Relaxed structures: GaSb/In0.3125Al0.6875As0.4375Sb0.5625 on GaSb(001)

Each layer is strained to the substrate's lattice, and an alloy is one quasirandom cell.

A superlattice of the two layers (Al15As11Ga24In9Sb37), relaxed in r2SCAN:
96
Lattice="8.6394 0 0 0 8.6394 0 0 0 36.3529" pbc="T T T"
Ga 4.333 0.017 0.789
Ga 8.619 0.1 0.807
Ga 8.588 4.207 0.774
Ga 4.364 4.289 0.767
Sb 2.157 4.277 2.249
Sb 2.16 0.036 2.296
Sb 6.473 0.013 2.336
Sb 6.476 4.295 2.343
Ga 2.176 2.17 3.842
Ga 2.148 6.465 3.764
Ga 6.483 6.477 3.831
Ga 6.46 2.152 3.871
Sb 0.012 6.476 5.337
Sb 4.301 6.475 5.327
Sb 0.006 2.162 5.355
Sb 4.311 2.162 5.388
Ga 0.003 4.322 6.872
Ga 4.315 4.332 6.883
Ga 0.005 8.636 6.868
Ga 4.312 8.626 6.879
Sb 2.156 4.324 8.405
Sb 6.482 4.326 8.398
Sb 2.154 8.636 8.403
Sb 6.484 8.635 8.396
Ga 2.156 2.16 9.925
Ga 6.485 2.163 9.926
Ga 2.155 6.481 9.927
Ga 6.487 6.479 9.928
Sb 4.316 2.16 11.446
Sb 4.319 6.484 11.439
Sb 0.005 2.166 11.465
Sb 0.004 6.478 11.455
Ga 0.014 4.33 12.997
Ga 4.309 4.327 12.961
Ga 0.002 8.635 12.979
Ga 4.321 8.638 12.97
Sb 2.182 4.341 14.533
Sb 6.462 4.332 14.477
Sb 2.167 8.627 14.5
Sb 6.477 8.637 14.492
Ga 2.184 2.144 16.013
Ga 6.471 2.172 15.987
Ga 6.454 6.478 16.017
Ga 2.191 6.507 16.086
Sb 4.341 2.137 17.545
Sb 8.636 2.206 17.483
Sb 8.61 6.448 17.53
Sb 4.36 6.523 17.638
Al 4.334 4.288 19.083
Al 8.628 4.308 19.063
In 8.536 0.03 19.223
Al 4.442 0.059 19.211
Sb 6.49 4.203 20.611
Sb 2.15 4.296 20.579
Sb 2.26 0.012 20.712
As 6.375 0.135 20.756
In 6.419 6.531 22.152
Al 6.461 2.109 22.27
In 2.137 2.195 22.411
In 2.239 6.428 22.354
As 4.459 2.255 23.725
As 8.466 2.149 23.796
As 4.403 6.37 23.815
Sb 8.575 6.489 23.916
Al 4.464 4.29 25.145
In 4.42 0.014 25.168
Al 8.494 0.145 25.278
Al 8.484 4.176 25.262
Sb 2.201 4.266 26.61
Sb 2.092 0.048 26.714
As 6.429 4.277 26.659
As 6.529 0.037 26.757
Al 6.475 6.454 27.958
Al 6.388 2.181 28.064
Al 2.169 6.458 28.144
Al 2.303 2.177 28.252
Sb 8.607 2.245 29.543
As 4.405 2.142 29.58
Sb 8.573 6.403 29.573
Sb 4.394 6.504 29.616
Al 4.379 4.185 30.993
Al 4.463 0.146 31.09
In 8.498 0.025 31.213
Al 8.589 4.305 31.163
Sb 2.213 4.27 32.524
Sb 2.284 0.033 32.588
As 6.331 0.152 32.724
Sb 6.426 4.195 32.675
In 2.313 6.454 34.228
In 6.333 6.567 34.154
Al 6.432 2.077 34.3
In 2.167 2.164 34.346
As 8.516 2.133 35.718
Sb 8.622 6.49 35.745
As 4.416 2.144 35.776
As 4.347 6.482 35.867
